Relaxed point defects in CuGaAlPO6 (Cc)

Each is one defect in a periodic cell, named by the atoms that it adds and removes. Nearby atoms may have rearranged, and its site needn't be the most stable one. Unless it was free, the lattice is the bulk crystal's, which may come from another functional.

Al in place of one O atom (Al7Cu6Ga6O35P6, charge -2, atomic moments summing to 0.5 μB), loosely relaxed in r2SCAN:
60
Lattice="1.5566 -8.5134 5.2564 1.5566 8.5134 5.2564 -10.618 0 5.2806" pbc="T T T"
O -0.278 -1.964 1.668
Cu -0.122 0.063 1.722
Ga -0.476 2.206 2.788
Cu -2.149 0.244 3.144
O -2.003 -1.596 3.989
O -1.717 1.942 4.172
O -4.577 2.462 4.219
Al 0.888 -6.065 4.768
Al -3.011 2.624 5.019
O -2.023 -4.328 5.093
O 1.292 -4.422 5.347
O -2.866 4.341 5.392
Ga -1.75 -2.537 5.509
Al -0.652 -7.789 6.095
O -8.105 -2.327 6.164
O -0.101 -2.541 6.321
P -6.975 -3.288 6.497
P 1.051 -3.526 6.567
O -3.157 1.797 6.567
P -3.056 5.307 6.564
O -5.721 -2.443 6.721
Cu -3.059 -0.03 6.702
O -1.853 6.223 6.693
O -2.937 -1.878 6.761
Al -0.318 6.269 7.614
Al -4.256 -2.557 7.665
O 0.798 -4.395 7.794
O -7.285 -4.097 7.767
O -0.325 4.501 7.845
O -3.319 4.493 7.852
O -3.981 -4.24 8.059
Ga -2.999 2.693 8.146
O -7.999 4.265 8.131
Ga -7.105 -5.919 8.16
O -1.32 2.425 8.826
O -5.407 -6.134 8.889
O 1.125 2.836 8.898
P -0.231 3.504 8.983
O -9.447 2.405 9.067
O -8.361 -6.653 9.159
P -4.255 -5.204 9.225
O -4.445 -1.748 9.21
Cu -4.29 0.082 9.217
O -4.22 1.929 9.261
P -8.261 3.293 9.301
O -8.608 6.785 9.255
O -7.014 2.405 9.447
Cu 2.669 -0.027 9.798
Al -5.487 2.579 10.256
O -4.608 -4.388 10.49
O -8.436 4.101 10.604
O -5.16 4.268 10.579
Ga -4.373 -2.595 10.842
Ga -8.313 5.931 10.86
O -2.712 -2.304 11.566
Cu -5.539 -0.076 11.83
O -5.484 1.745 11.781
O -5.618 -1.912 11.979
O -8.336 -2.635 12.062
Al -6.877 -2.591 13.007

Al in place of one Cu atom (Al7Cu5Ga6O36P6, charge +2), loosely relaxed in r2SCAN:
60
Lattice="1.5566 -8.5134 5.2564 1.5566 8.5134 5.2564 -10.618 0 5.2806" pbc="T T T"
Al -0.574 -0.047 1.333
Ga -0.583 2.686 2.927
Cu -1.805 0.056 3.835
O -1.804 -1.744 3.858
O -1.867 1.875 3.917
O -4.613 2.446 4.126
Al 0.991 -5.894 4.961
Al -3.108 2.576 4.977
O -2.057 -4.369 5.165
O -2.766 4.255 5.327
O 1.265 -4.247 5.41
Ga -1.819 -2.588 5.529
O -0.15 -2.324 6.245
O -8.369 -2.359 6.416
O 0.944 -6.841 6.529
O -3.086 1.74 6.513
P -2.997 5.208 6.512
P -7.172 -3.304 6.646
P 1.007 -3.256 6.56
O -3.146 -1.916 6.564
Cu -3.135 -0.077 6.571
O 0.972 6.734 6.593
O -1.736 6.066 6.698
O -5.942 -2.442 6.842
Al -4.381 -2.58 7.623
Al -0.281 5.876 7.608
O 0.671 -4.08 7.83
O -3.244 4.401 7.801
O -7.46 -4.146 7.905
O -4.12 -4.272 8
O 0.081 4.219 7.98
Ga -3.053 2.6 8.145
O -8.163 4.26 8.054
Ga -7.091 -5.927 8.174
O -9.541 2.32 8.863
O -1.382 2.363 8.886
O -5.471 -6.165 8.967
P -4.302 -5.211 9.203
O -4.358 -1.726 9.157
Cu -4.352 0.1 9.204
P -8.39 3.275 9.204
P -0.215 3.285 9.178
O -8.469 6.761 9.204
O -8.353 -6.649 9.329
O -4.343 1.949 9.256
O -7.155 2.438 9.445
O 1.013 2.413 9.442
Al -5.613 2.592 10.269
O -4.556 -4.383 10.478
O -8.77 4.081 10.48
O -5.442 4.292 10.683
Ga -4.269 -2.589 10.778
Ga -8.354 5.827 10.777
O -2.597 -2.358 11.506
Cu -5.577 -0.077 11.84
O -5.653 1.742 11.81
O -5.536 -1.912 11.921
O -8.371 -2.415 12.074
Al -6.828 -2.572 12.878
Cu -6.868 0.046 14.585

Al in place of one Cu atom (Al7Cu5Ga6O36P6, charge +1, atomic moments summing to 0.5 μB), relaxed in r2SCAN:
60
Lattice="1.5566 -8.5134 5.2564 1.5566 8.5134 5.2564 -10.618 0 5.2806" pbc="T T T"
Al -0.125 -0.042 1.593
Ga -0.6 2.645 2.903
O -1.803 -1.739 3.866
Cu -1.733 0.076 3.927
O -1.834 1.907 3.999
O -4.602 2.452 4.099
Al 0.957 -5.95 4.985
Al -3.113 2.585 4.992
O -2.07 -4.377 5.148
O 1.227 -4.285 5.422
O -2.819 4.271 5.363
Ga -1.824 -2.593 5.509
O -0.165 -2.35 6.261
O -8.371 -2.384 6.393
O 0.881 -6.88 6.533
O -3.151 1.746 6.525
P -7.169 -3.308 6.628
P 0.991 -3.288 6.568
O -3.141 -1.923 6.563
Cu -3.156 -0.079 6.569
P -3.04 5.219 6.552
O 0.952 6.753 6.567
O -1.791 6.078 6.743
O -5.94 -2.435 6.814
Al -4.383 -2.58 7.604
Al -0.284 5.938 7.586
O 0.664 -4.101 7.844
O -3.302 4.401 7.83
O -7.428 -4.14 7.898
O -4.124 -4.275 7.976
O -8.132 4.251 8.02
O 0.043 4.259 7.952
Ga -7.111 -5.929 8.185
Ga -3.069 2.599 8.152
O -9.536 2.337 8.842
O -5.463 -6.173 8.941
O -1.382 2.372 8.851
O -4.363 -1.739 9.14
P -0.22 3.308 9.139
P -4.299 -5.216 9.178
Cu -4.353 0.091 9.207
P -8.386 3.287 9.184
O -8.419 6.753 9.17
O -8.348 -6.629 9.349
O -4.342 1.94 9.275
O -7.154 2.442 9.437
O 1.015 2.443 9.374
Al -5.62 2.583 10.273
O -4.553 -4.39 10.455
O -8.762 4.1 10.451
O -5.421 4.281 10.674
Ga -4.291 -2.592 10.764
Ga -8.392 5.865 10.767
O -2.647 -2.35 11.544
Cu -5.601 -0.077 11.819
O -5.667 1.747 11.816
O -5.573 -1.917 11.873
O -8.381 -2.448 12.065
Al -6.833 -2.579 12.865
Cu -6.784 0.052 14.569

Al in place of one P atom (Al7Cu6Ga6O36P5, charge -2), loosely relaxed in r2SCAN:
60
Lattice="1.5566 -8.5134 5.2564 1.5566 8.5134 5.2564 -10.618 0 5.2806" pbc="T T T"
Cu -0.583 -0.067 1.343
Ga -0.531 2.75 2.835
O -2.024 -1.763 3.876
Cu -1.856 0.06 3.868
O -1.798 1.899 3.922
O -4.642 2.411 4.112
Al -3.072 2.525 4.906
Al 0.886 -5.871 4.983
O -2.193 -4.335 5.205
O 1.07 -4.215 5.162
O -2.819 4.214 5.285
Ga -1.748 -2.53 5.567
O -8.323 -2.436 6.329
O -0.268 -2 6.33
P -3.009 5.192 6.442
O 0.954 -6.758 6.514
Al 1.094 -3.082 6.488
O -3.155 1.744 6.478
P -7.134 -3.338 6.593
O -3.203 -1.927 6.578
Cu -3.169 -0.091 6.552
O -1.729 5.964 6.687
O 0.996 6.585 6.67
O -5.925 -2.439 6.793
Al -4.394 -2.596 7.622
Al -0.268 5.887 7.644
O -3.422 4.41 7.711
O -7.369 -4.17 7.86
O -4.179 -4.297 8.029
O 0.939 -4.012 7.99
O 0.007 4.197 8.03
Ga -3.116 2.623 8.087
O -8.006 4.232 8.09
Ga -7.176 -5.961 8.226
O -9.477 2.305 8.876
O -1.518 2.411 8.931
O -5.53 -6.152 9.057
O -8.524 -6.646 9.209
P -4.328 -5.229 9.24
O -4.46 -1.774 9.173
Cu -4.389 0.062 9.174
O -4.368 1.913 9.21
P -8.346 3.254 9.22
P -0.305 3.3 9.249
O -8.386 6.726 9.215
O 0.846 2.344 9.505
O -7.118 2.378 9.5
Al -5.584 2.542 10.291
O -4.51 -4.396 10.521
O -8.674 4.052 10.509
O -5.318 4.239 10.655
Ga -4.268 -2.582 10.811
Ga -8.423 5.853 10.8
O -2.526 -2.301 11.351
O -8.024 -2.224 11.844
O -5.527 1.723 11.836
Cu -5.445 -0.108 11.976
O -5.273 -1.938 12.155
Al -6.768 -2.582 12.888
Cu -6.918 0.032 14.488

P in place of one O atom (Al6Cu6Ga6O35P7, charge +1), loosely relaxed in r2SCAN:
60
Lattice="1.5566 -8.5134 5.2564 1.5566 8.5134 5.2564 -10.618 0 5.2806" pbc="T T T"
Cu -0.787 -0.102 0.697
Ga -0.692 2.714 3.015
O -1.786 -1.593 3.823
Cu -1.819 0.249 3.915
O -4.529 2.473 4.09
O -1.679 1.994 4.445
Al 0.916 -6.124 4.993
O -2.162 -4.299 5.115
Al -3.149 2.656 5.143
Ga -1.783 -2.527 5.436
O -2.884 4.341 5.488
O 1.252 -4.553 5.673
O -0.1 -2.46 6.157
O -8.314 -2.406 6.33
O 0.961 6.594 6.44
O -3.081 -1.853 6.53
P 1.017 -3.373 6.642
P -7.128 -3.329 6.595
Cu -3.203 -0.019 6.621
O -3.331 1.798 6.65
P -3.093 5.305 6.666
O -5.877 -2.477 6.758
P -0.471 -7.239 6.937
O -1.843 6.148 6.861
Al -4.32 -2.583 7.546
Al -0.249 6.016 7.554
O -4.018 -4.267 7.931
O -7.384 -4.132 7.89
O -3.391 4.492 7.944
O 0.687 -3.969 8.027
O -7.99 4.217 7.966
O 0.067 4.338 7.964
Ga -7.088 -5.918 8.204
Ga -3.133 2.693 8.246
O -9.534 2.367 8.681
O -1.398 2.441 8.795
O -5.394 -6.157 8.868
P -4.232 -5.202 9.129
O -4.31 -1.741 9.088
P -8.356 3.246 9.098
P -0.252 3.384 9.124
O -8.378 6.719 9.107
Cu -4.322 0.081 9.194
O -8.328 -6.661 9.346
O -4.335 1.914 9.365
O -7.166 2.343 9.398
O 0.975 2.509 9.38
Al -5.674 2.538 10.295
O -4.517 -4.377 10.4
O -8.72 4.053 10.365
Ga -4.271 -2.582 10.724
O -5.4 4.225 10.666
Ga -8.348 5.816 10.723
O -2.698 -2.269 11.621
O -5.591 -1.917 11.785
Cu -5.64 -0.087 11.816
O -5.727 1.729 11.851
O -8.335 -2.537 12.003
Al -6.793 -2.634 12.815
Cu -6.806 0.019 14.447

P in place of one O atom (Al6Cu6Ga6O35P7, charge -1), loosely relaxed in r2SCAN:
60
Lattice="1.5566 -8.5134 5.2564 1.5566 8.5134 5.2564 -10.618 0 5.2806" pbc="T T T"
Cu -0.782 -0.205 1.118
Ga -0.628 2.517 2.915
O -1.791 -1.675 3.874
Cu -1.729 0.171 4.113
O -4.511 2.483 4.151
O -1.579 2.015 4.454
Al 0.849 -5.902 4.89
O -2.006 -4.355 5.002
Al -3.044 2.635 5.123
O 1.279 -4.265 5.444
Ga -1.747 -2.586 5.463
O -2.895 4.348 5.505
O -8.259 -2.43 6.324
O -0.17 -2.438 6.382
P -0.331 -6.95 6.542
P -7.072 -3.338 6.614
P 1.05 -3.33 6.642
O -3.057 -1.916 6.552
Cu -3.118 -0.056 6.559
O -3.283 1.779 6.637
O 1.022 6.456 6.565
P -3.112 5.28 6.703
O -5.842 -2.459 6.81
O -1.946 6.248 6.848
Al -4.279 -2.586 7.592
Al -0.346 6.071 7.553
O -0.306 4.341 7.756
O -7.336 -4.143 7.9
O -3.986 -4.277 7.96
O 0.895 -4.097 7.957
O -8.014 4.248 7.953
O -3.294 4.434 7.982
Ga -7.097 -5.946 8.229
Ga -3.021 2.616 8.24
O -9.43 2.308 8.711
O -5.357 -6.2 8.821
O -1.297 2.313 8.818
O 1.171 2.76 8.886
P -0.211 3.39 8.942
P -4.221 -5.229 9.143
O -4.282 -1.771 9.145
P -8.3 3.242 9.086
O -8.358 6.734 9.169
Cu -4.253 0.059 9.262
O -7.039 2.405 9.331
O -8.329 -6.594 9.397
O -4.23 1.901 9.404
Al -5.585 2.549 10.291
O -4.604 -4.412 10.396
O -8.626 4.024 10.378
O -5.284 4.231 10.683
Ga -4.333 -2.628 10.767
Ga -8.332 5.801 10.755
O -2.803 -2.381 11.736
O -5.635 -1.91 11.804
Cu -5.656 -0.074 11.821
O -5.718 1.749 11.845
O -8.358 -2.402 12.057
Al -6.831 -2.584 12.873
Cu -6.852 0.06 14.584

P in place of one Cu atom (Al6Cu5Ga6O36P7, charge +2), loosely relaxed in r2SCAN:
60
Lattice="1.5566 -8.5134 5.2564 1.5566 8.5134 5.2564 -10.618 0 5.2806" pbc="T T T"
P 0.233 -0.055 1.242
Ga -0.563 2.487 2.946
O -1.742 -1.695 3.935
O -1.8 1.908 4.1
Cu -1.799 0.091 4.157
Al 0.932 -6.043 4.922
O -2.125 -4.375 5.014
Al -3.111 2.676 4.998
O -2.784 4.346 5.414
O 1.248 -4.463 5.532
Ga -1.872 -2.63 5.531
O -0.209 -2.531 6.32
O 0.871 -7.182 6.465
O -3.223 -1.889 6.512
Cu -3.227 -0.029 6.504
O -3.284 1.805 6.512
O 0.956 7 6.497
P 0.954 -3.443 6.65
O -8.55 -2.478 6.551
P -3.034 5.314 6.578
P -7.267 -3.32 6.746
O -1.787 6.183 6.786
O -6.093 -2.371 6.907
Al -4.471 -2.505 7.589
Al -0.278 6.106 7.616
O 0.616 -4.278 7.908
O -4.234 -4.207 7.936
O 0.202 4.431 7.882
O -3.325 4.508 7.859
O -7.459 -4.175 8.01
O -8.014 4.195 8.01
Ga -3.086 2.695 8.116
Ga -7.057 -5.951 8.243
O -1.3 2.487 8.539
O -9.435 2.216 8.657
O -5.412 -6.17 8.984
P -0.172 3.397 8.982
P -4.284 -5.148 9.148
O -4.371 -1.66 9.13
P -8.356 3.205 9.125
Cu -4.318 0.165 9.227
O -8.379 6.668 9.182
O -2.977 -5.918 9.257
O -4.278 2.016 9.332
O 1.039 2.494 9.254
O -8.312 -6.728 9.375
O -7.139 2.394 9.509
Al -5.595 2.601 10.327
O -4.528 -4.331 10.433
O -8.897 4.009 10.353
Ga -4.277 -2.538 10.747
Ga -8.427 5.725 10.743
O -5.514 4.299 10.772
O -2.641 -2.262 11.532
O -5.612 -1.91 11.852
Cu -5.62 -0.08 11.872
O -5.627 1.736 11.865
O -8.429 -2.59 12.166
Al -6.824 -2.659 12.849
Cu -6.717 -0.043 14.652

P in place of one Cu atom (Al6Cu5Ga6O36P7, charge +1, atomic moments summing to 0.7 μB), loosely relaxed in r2SCAN:
60
Lattice="1.5566 -8.5134 5.2564 1.5566 8.5134 5.2564 -10.618 0 5.2806" pbc="T T T"
P 0.248 -0.059 1.371
Ga -0.566 2.456 2.914
O -1.768 -1.709 3.933
Cu -1.807 0.088 4.129
O -1.789 1.911 4.109
Al 0.936 -6.048 4.941
O -2.145 -4.384 5.036
Al -3.103 2.668 4.987
O -2.788 4.341 5.414
O 1.214 -4.429 5.497
Ga -1.878 -2.627 5.528
O -0.229 -2.522 6.345
O 0.876 -7.105 6.486
O -8.53 -2.492 6.519
O -3.224 -1.89 6.51
Cu -3.239 -0.027 6.505
O -3.3 1.813 6.502
O 0.943 6.916 6.503
P 0.944 -3.439 6.643
P -3.041 5.304 6.582
P -7.247 -3.319 6.718
O -1.793 6.163 6.803
O -6.077 -2.361 6.883
Al -4.467 -2.5 7.582
Al -0.264 6.087 7.614
O 0.628 -4.29 7.893
O -4.22 -4.204 7.92
O 0.184 4.405 7.906
O -3.345 4.496 7.858
O -7.422 -4.173 7.985
O -8.032 4.193 7.997
Ga -3.094 2.682 8.109
Ga -7.067 -5.962 8.231
O -1.318 2.471 8.564
O -9.444 2.236 8.701
O -5.403 -6.162 8.964
P -0.186 3.38 9.009
P -4.275 -5.146 9.132
O -4.361 -1.669 9.122
P -8.361 3.226 9.138
O -2.967 -5.915 9.236
Cu -4.318 0.161 9.212
O -8.365 6.671 9.162
O -4.28 2.014 9.322
O 1.02 2.477 9.29
O -8.315 -6.686 9.366
O -7.133 2.419 9.508
Al -5.588 2.601 10.321
O -4.506 -4.333 10.42
O -8.877 4.037 10.364
Ga -4.282 -2.533 10.741
O -5.464 4.301 10.747
Ga -8.459 5.778 10.741
O -2.643 -2.268 11.532
O -5.626 -1.926 11.826
Cu -5.606 -0.087 11.833
O -5.602 1.737 11.849
O -8.437 -2.587 12.156
Al -6.831 -2.647 12.851
Cu -6.699 -0.031 14.788

P in place of one Ga atom (Al6Cu6Ga5O36P7, charge +2), loosely relaxed in r2SCAN:
60
Lattice="1.5566 -8.5134 5.2564 1.5566 8.5134 5.2564 -10.618 0 5.2806" pbc="T T T"
Cu -0.558 -0.007 1.419
P -0.515 2.646 2.859
O 0.864 2.423 3.533
O -1.597 2.096 3.803
O -1.73 -1.702 3.973
Cu -1.689 0.133 3.957
O -4.421 2.504 3.982
Al 1.006 -5.893 4.948
Al -2.996 2.721 4.94
O -2.128 -4.381 5.26
O -2.672 4.377 5.333
O 1.246 -4.224 5.438
Ga -1.878 -2.591 5.571
O -2.928 1.809 6.416
O -8.391 -2.452 6.46
O -0.264 -2.513 6.536
Cu -3.069 -0.01 6.477
P -7.188 -3.388 6.586
P 0.997 -3.305 6.614
O -3.173 -1.843 6.574
P -3.03 5.265 6.556
O 0.923 6.667 6.623
O 1.018 -6.584 6.743
O -5.931 -2.542 6.68
O -1.821 6.111 6.92
Al -4.422 -2.576 7.555
O -3.41 4.361 7.739
Al -0.27 5.956 7.689
O 0.783 -4.362 7.889
O -4.036 -4.253 7.911
O -7.347 -4.23 7.867
O -8.19 4.197 8.001
Ga -3.08 2.589 8.106
O 0.035 4.267 8.085
Ga -7.002 -6.012 8.159
O -5.312 -6.218 8.853
O -1.43 2.388 8.928
P -4.178 -5.22 9.091
O -4.471 -1.757 9.103
Cu -4.444 0.073 9.123
O -4.46 1.925 9.118
P -8.439 3.335 9.22
O -8.351 6.745 9.207
P -0.266 3.31 9.251
O -8.293 -6.605 9.373
O -7.348 2.346 9.497
O 0.981 2.447 9.534
Al -5.694 2.503 10.221
O -4.436 -4.434 10.392
O -8.882 4.144 10.421
O -5.575 4.208 10.606
Ga -4.278 -2.618 10.712
Ga -8.419 5.925 10.843
O -2.625 -2.319 11.464
O -5.589 -1.993 11.83
Cu -5.592 -0.146 11.785
O -5.631 1.681 11.774
O -8.432 -2.483 12.258
Al -6.789 -2.574 12.917
Cu -6.781 0.063 14.558

P in place of one Ga atom (Al6Cu6Ga5O36P7, charge +1, atomic moments summing to 0.8 μB), loosely relaxed in r2SCAN:
60
Lattice="1.5566 -8.5134 5.2564 1.5566 8.5134 5.2564 -10.618 0 5.2806" pbc="T T T"
Cu -0.559 -0.045 1.245
P -0.504 2.268 2.876
O 1.01 2.3 3.459
Cu -1.054 0.128 3.644
O -1.562 -1.691 3.991
O -1.625 2.295 3.969
Al 0.988 -5.873 4.892
Al -3 2.799 4.988
O -2.151 -4.346 5.165
O 1.223 -4.208 5.368
O -2.758 4.458 5.484
Ga -1.801 -2.58 5.585
O -8.444 -2.479 6.473
O -3.172 -1.839 6.525
Cu -3.143 0.009 6.517
O -3.058 1.844 6.452
O 0.847 6.624 6.518
O 0.984 -6.652 6.551
P -7.199 -3.353 6.631
P 0.986 -3.496 6.7
O -0.318 -2.732 6.707
P -3.105 5.332 6.706
O -5.978 -2.454 6.761
O -1.91 6.201 7.08
Al -4.41 -2.533 7.549
Al -0.288 6.002 7.706
O 0.944 -4.604 7.828
O -7.346 -4.201 7.91
O -4.099 -4.223 7.909
O -3.463 4.416 7.889
O -8.108 4.177 7.965
O -0.029 4.283 7.983
Ga -3.096 2.625 8.127
Ga -7.005 -5.99 8.174
O -5.322 -6.197 8.885
O -1.427 2.382 8.877
P -4.21 -5.169 9.113
O -4.367 -1.727 9.108
Cu -4.382 0.101 9.14
O -4.423 1.945 9.185
P -8.419 3.282 9.154
P -0.277 3.336 9.17
O -8.341 6.72 9.186
O -8.323 -6.624 9.307
O -2.885 -5.911 9.282
O 0.982 2.49 9.411
O -7.266 2.368 9.487
Al -5.667 2.545 10.249
O -4.517 -4.369 10.394
O -8.889 4.093 10.358
Ga -4.312 -2.567 10.738
O -5.511 4.242 10.661
Ga -8.453 5.856 10.802
O -2.727 -2.269 11.633
O -5.697 -1.963 11.776
Cu -5.665 -0.118 11.789
O -5.619 1.708 11.792
O -8.49 -2.568 12.31
Al -6.84 -2.618 12.897
Cu -6.793 0.039 14.506

P in place of one Al atom (Al5Cu6Ga6O36P7, charge +2), loosely relaxed in r2SCAN:
60
Lattice="1.5566 -8.5134 5.2564 1.5566 8.5134 5.2564 -10.618 0 5.2806" pbc="T T T"
Cu -0.582 -0.137 1.375
Ga -0.5 2.524 2.899
O -1.798 -1.759 3.967
Cu -1.79 0.07 4.005
O -1.774 1.918 4.053
O -4.63 2.461 4.193
Al 0.864 -6.012 4.973
Al -3.08 2.586 5.013
O 1.162 -4.323 5.316
O -2.07 -4.357 5.356
O -2.786 4.264 5.422
Ga -1.705 -2.562 5.612
O -8.207 -2.387 6.036
O -0.048 -2.384 6.372
O 1.01 -6.827 6.521
P 1.098 -3.375 6.526
P -7.106 -3.296 6.476
P -3.069 5.273 6.541
O -5.79 -2.595 6.594
O -3.195 1.802 6.606
O -3.007 -1.859 6.682
Cu -3.081 -0.023 6.66
O 0.99 6.525 6.698
O -1.826 6.081 6.856
Al -4.301 -2.579 7.576
O -7.473 -4.141 7.682
Al -0.306 5.895 7.702
O 0.925 -4.187 7.829
O -3.521 4.488 7.813
O -4.043 -4.257 8
Ga -3.074 2.755 8.144
O -7.92 4.241 8.097
O -0.169 4.186 8.116
Ga -7.151 -5.864 8.242
O -5.475 -6.135 8.854
O -9.375 2.316 8.907
O -8.53 -6.608 9.111
O -4.524 -1.716 9.092
O -8.538 6.737 9.121
P -4.294 -5.194 9.186
Cu -4.499 0.117 9.159
O -1.627 2.436 9.182
P -8.32 3.33 9.238
O -4.541 2.054 9.329
P -0.356 3.294 9.354
O 0.834 2.355 9.508
O -6.986 2.434 9.566
P -5.615 2.613 10.261
O -4.656 -4.355 10.426
O -8.578 4.101 10.521
O -5.349 4.113 10.505
Ga -4.309 -2.56 10.721
Ga -8.439 5.951 10.763
O -2.625 -2.284 11.387
O -5.622 1.895 11.62
Cu -5.596 -0.02 11.761
O -8.21 -2.598 11.885
O -5.498 -1.852 11.916
Al -6.766 -2.602 12.846
Cu -6.951 0.056 14.351
